Relaxed structures: Cmcm ZrSi(010) on Pmmn Ag3Sn(001)

8 cells of ZrSi(010) on 4 of Ag3Sn(001), with [100] along [110]; the film is strained by +2.4% and −0.8% in the plane and −0.3% along its normal. The learned potential PET-MAD placed the film on the substrate, for up to three pairs of terminations. DFT then relaxed up to 6 Å on each side of the interface, with the rest of the substrate held and the rest of the film rigid, and the same atoms of each slab alone.

The interface (72 Ag, 48 Si, 24 Sn and 48 Zr atoms), relaxed in r2SCAN+rVV10:
192
Lattice="4.7635 6.0215 0 -9.527 12.0431 0 0 0 43.2" pbc="T T F"
Sn -2.381 6.023 7.211
Sn 2.383 6.023 7.211
Sn -7.144 12.044 7.211
Sn -2.381 12.044 7.211
Ag -2.38 3.011 7.444
Ag -7.143 9.032 7.444
Ag -2.38 9.032 7.444
Ag -7.143 15.054 7.444
Ag 0.004 1.472 8.086
Ag 0.002 4.548 8.09
Ag -4.76 7.494 8.086
Ag 0.004 7.494 8.086
Ag -4.762 10.569 8.09
Ag 0.002 10.57 8.09
Ag -4.76 13.515 8.086
Ag -4.762 16.591 8.09
Ag -2.381 4.544 9.841
Ag 2.382 4.544 9.841
Ag -2.381 7.495 9.839
Ag 2.383 7.495 9.839
Ag -7.145 10.565 9.841
Ag -2.381 10.565 9.841
Ag -7.144 13.517 9.839
Ag -2.381 13.517 9.839
Ag -0.002 6.021 10.641
Ag 4.762 6.021 10.641
Ag -4.765 12.042 10.641
Ag -0.002 12.042 10.641
Sn 0 3.009 10.696
Sn -4.764 9.031 10.696
Sn 0 9.031 10.696
Sn -4.764 15.052 10.696
Ag -2.382 3.011 12.446
Ag 2.382 3.011 12.446
Sn -2.382 6.021 12.421
Sn 2.382 6.022 12.421
Ag -7.145 9.032 12.446
Ag -2.382 9.032 12.446
Sn -7.145 12.043 12.421
Sn -2.382 12.043 12.421
Ag 0 1.505 13.292
Ag 0 4.517 13.292
Ag -4.763 7.526 13.292
Ag 0 7.526 13.292
Ag -4.763 10.538 13.292
Ag 0 10.538 13.292
Ag -4.763 13.548 13.292
Ag -4.763 16.56 13.292
Ag -2.382 4.516 14.977
Ag 2.382 4.516 14.977
Ag -2.382 7.527 14.977
Ag 2.382 7.528 14.977
Ag -7.145 10.537 14.977
Ag -2.382 10.537 14.977
Ag -7.145 13.549 14.977
Ag -2.382 13.549 14.977
Ag 0 0 15.823
Sn 0 3.011 15.848
Ag -4.763 6.022 15.823
Ag 0 6.021 15.823
Sn -4.763 9.032 15.848
Sn 0 9.032 15.848
Ag -4.763 12.043 15.823
Sn -4.763 15.054 15.848
Sn -2.359 6.075 17.632
Sn 2.428 6.12 17.633
Sn -7.186 11.946 17.638
Sn -2.402 11.995 17.636
Ag -7.141 15.053 17.648
Ag -2.353 3.095 17.709
Ag -2.381 9.034 17.684
Ag -2.407 14.972 17.717
Ag 0.015 1.58 18.415
Ag 0.014 4.653 18.432
Ag 0.044 7.623 18.422
Ag -4.803 10.443 18.421
Ag -4.772 13.413 18.435
Ag -4.769 16.488 18.419
Ag -4.72 7.477 18.458
Ag -0.042 10.589 18.458
Ag 2.464 4.709 20.11
Ag -7.223 13.355 20.12
Ag -2.303 4.711 20.244
Ag -2.453 13.358 20.261
Ag -2.261 7.554 20.354
Ag 2.636 7.72 20.389
Ag -7.398 10.356 20.412
Ag -2.486 10.514 20.352
Ag -0.004 0.007 20.769
Sn 0.261 3.374 20.898
Ag 0.249 6.315 20.927
Sn -4.905 8.868 20.935
Sn 0.16 9.198 20.936
Ag -4.997 11.751 20.925
Sn -5.018 14.697 20.898
Ag -4.754 6.022 21.022
Si -7.132 15.053 22.788
Si -0.688 5.181 22.926
Si -3.476 7.504 22.875
Si 1.821 8.209 22.893
Si -6.555 9.854 22.896
Si -1.26 10.559 22.877
Si -4.046 12.881 22.92
Si -9.511 12.04 23.142
Zr 2.082 5.611 23.435
Zr -6.815 12.452 23.438
Zr -3.309 4.843 23.485
Zr -0.882 7.867 23.493
Zr -3.853 10.195 23.492
Zr -1.426 13.219 23.486
Zr -0.326 2.563 23.578
Zr -4.407 15.497 23.579
Zr -0.582 5.259 25.627
Zr -3.575 7.529 25.603
Zr 1.776 8.271 25.619
Zr -6.508 9.79 25.62
Zr -1.157 10.533 25.604
Zr -4.15 12.803 25.625
Zr -7.129 15.053 25.585
Zr -9.511 12.041 25.725
Si -3.258 4.89 26.235
Si 2.091 5.635 26.223
Si -0.893 7.894 26.239
Si -3.839 10.168 26.238
Si -6.822 12.427 26.224
Si -1.474 13.171 26.235
Si -0.285 2.637 26.271
Si -4.446 15.424 26.271
Si -1.771 3.762 27.826
Si -4.748 6.02 27.826
Si 0.611 6.772 27.826
Si -2.366 9.03 27.826
Si -5.343 11.289 27.826
Si -8.32 13.547 27.826
Si -2.961 14.299 27.826
Si -5.939 16.557 27.826
Zr 0.909 4.138 28.483
Zr -2.068 6.397 28.483
Zr 3.291 7.149 28.483
Zr -5.045 8.655 28.483
Zr 0.314 9.407 28.483
Zr -8.022 10.913 28.483
Zr -2.663 11.665 28.483
Zr -5.641 13.924 28.483
Zr -1.772 3.761 30.568
Zr -4.749 6.019 30.568
Zr 0.61 6.772 30.568
Zr -2.367 9.03 30.568
Zr -5.344 11.288 30.568
Zr -8.321 13.546 30.568
Zr -2.962 14.299 30.568
Zr -5.94 16.557 30.568
Si 0.909 4.137 31.227
Si -2.068 6.395 31.227
Si 3.291 7.148 31.227
Si -5.045 8.653 31.227
Si 0.313 9.406 31.227
Si -8.023 10.911 31.227
Si -2.664 11.664 31.227
Si -5.641 13.922 31.227
Si -0.58 5.268 32.794
Si -3.557 7.526 32.794
Si 1.802 8.279 32.794
Si -6.534 9.784 32.794
Si -1.175 10.537 32.794
Si -9.511 12.042 32.794
Si -4.152 12.795 32.794
Si -7.13 15.053 32.794
Zr -0.281 2.633 33.376
Zr -3.258 4.891 33.376
Zr 2.101 5.644 33.376
Zr -0.876 7.902 33.376
Zr -3.853 10.16 33.376
Zr -6.83 12.418 33.376
Zr -1.472 13.17 33.376
Zr -4.449 15.429 33.376
Zr -0.579 5.263 35.57
Zr -3.556 7.521 35.57
Zr 1.803 8.274 35.57
Zr -6.533 9.78 35.57
Zr -1.174 10.532 35.57
Zr -9.51 12.038 35.57
Zr -4.151 12.79 35.57
Zr -7.128 15.048 35.57
Si -0.282 2.63 36.067
Si -3.259 4.888 36.067
Si 2.1 5.64 36.067
Si -0.877 7.899 36.067
Si -3.854 10.157 36.067
Si -6.831 12.415 36.067
Si -1.472 13.167 36.067
Si -4.45 15.425 36.067

The strained slab of Cmcm ZrSi(010) alone (48 Si and 48 Zr atoms), relaxed in r2SCAN+rVV10:
96
Lattice="4.7635 6.0215 0 -9.527 12.0431 0 0 0 26.88" pbc="T T F"
Si -0.574 5.265 6.848
Si -3.551 7.523 6.848
Si 1.808 8.275 6.848
Si -6.529 9.781 6.848
Si -1.17 10.533 6.848
Si -9.506 12.039 6.848
Si -4.147 12.792 6.848
Si -7.124 15.05 6.848
Zr -0.276 2.63 7.366
Zr -3.254 4.888 7.366
Zr 2.105 5.641 7.366
Zr -0.872 7.899 7.366
Zr -3.849 10.157 7.366
Zr -6.826 12.415 7.366
Zr -1.467 13.168 7.366
Zr -4.444 15.426 7.366
Zr -0.574 5.266 9.567
Zr -3.551 7.524 9.567
Zr 1.808 8.277 9.567
Zr -6.529 9.782 9.567
Zr -1.17 10.534 9.567
Zr -9.505 12.04 9.567
Zr -4.147 12.793 9.567
Zr -7.124 15.051 9.567
Si -0.276 2.631 10.149
Si -3.254 4.889 10.149
Si 2.105 5.642 10.149
Si -0.872 7.9 10.149
Si -3.849 10.158 10.149
Si -6.826 12.416 10.149
Si -1.467 13.169 10.149
Si -4.444 15.427 10.149
Si -1.765 3.76 11.74
Si -4.743 6.019 11.74
Si 0.616 6.771 11.74
Si -2.361 9.029 11.74
Si -5.338 11.287 11.74
Si -8.315 13.545 11.74
Si -2.956 14.298 11.74
Si -5.934 16.556 11.74
Zr 0.914 4.137 12.397
Zr -2.063 6.395 12.397
Zr 3.296 7.148 12.397
Zr -5.04 8.653 12.397
Zr 0.319 9.406 12.397
Zr -8.017 10.911 12.397
Zr -2.658 11.664 12.397
Zr -5.635 13.922 12.397
Zr -1.766 3.76 14.482
Zr -4.744 6.018 14.482
Zr 0.615 6.771 14.482
Zr -2.362 9.029 14.482
Zr -5.339 11.287 14.482
Zr -8.316 13.545 14.482
Zr -2.957 14.298 14.482
Zr -5.934 16.556 14.482
Si 0.914 4.136 15.141
Si -2.063 6.394 15.141
Si 3.296 7.146 15.141
Si -5.04 8.652 15.141
Si 0.319 9.405 15.141
Si -8.017 10.91 15.141
Si -2.659 11.663 15.141
Si -5.636 13.921 15.141
Si -0.575 5.267 16.708
Si -3.552 7.525 16.708
Si 1.807 8.277 16.708
Si -6.529 9.783 16.708
Si -1.17 10.536 16.708
Si -9.506 12.041 16.708
Si -4.147 12.794 16.708
Si -7.125 15.052 16.708
Zr -0.275 2.631 17.29
Zr -3.253 4.889 17.29
Zr 2.106 5.642 17.29
Zr -0.871 7.9 17.29
Zr -3.848 10.158 17.29
Zr -6.825 12.416 17.29
Zr -1.466 13.169 17.29
Zr -4.444 15.427 17.29
Zr -0.573 5.262 19.485
Zr -3.551 7.52 19.485
Zr 1.808 8.273 19.485
Zr -6.528 9.778 19.485
Zr -1.169 10.531 19.485
Zr -9.505 12.036 19.485
Zr -4.146 12.789 19.485
Zr -7.123 15.047 19.485
Si -0.276 2.628 19.981
Si -3.254 4.886 19.981
Si 2.105 5.639 19.981
Si -0.872 7.897 19.981
Si -3.849 10.155 19.981
Si -6.826 12.413 19.981
Si -1.467 13.166 19.981
Si -4.444 15.424 19.981
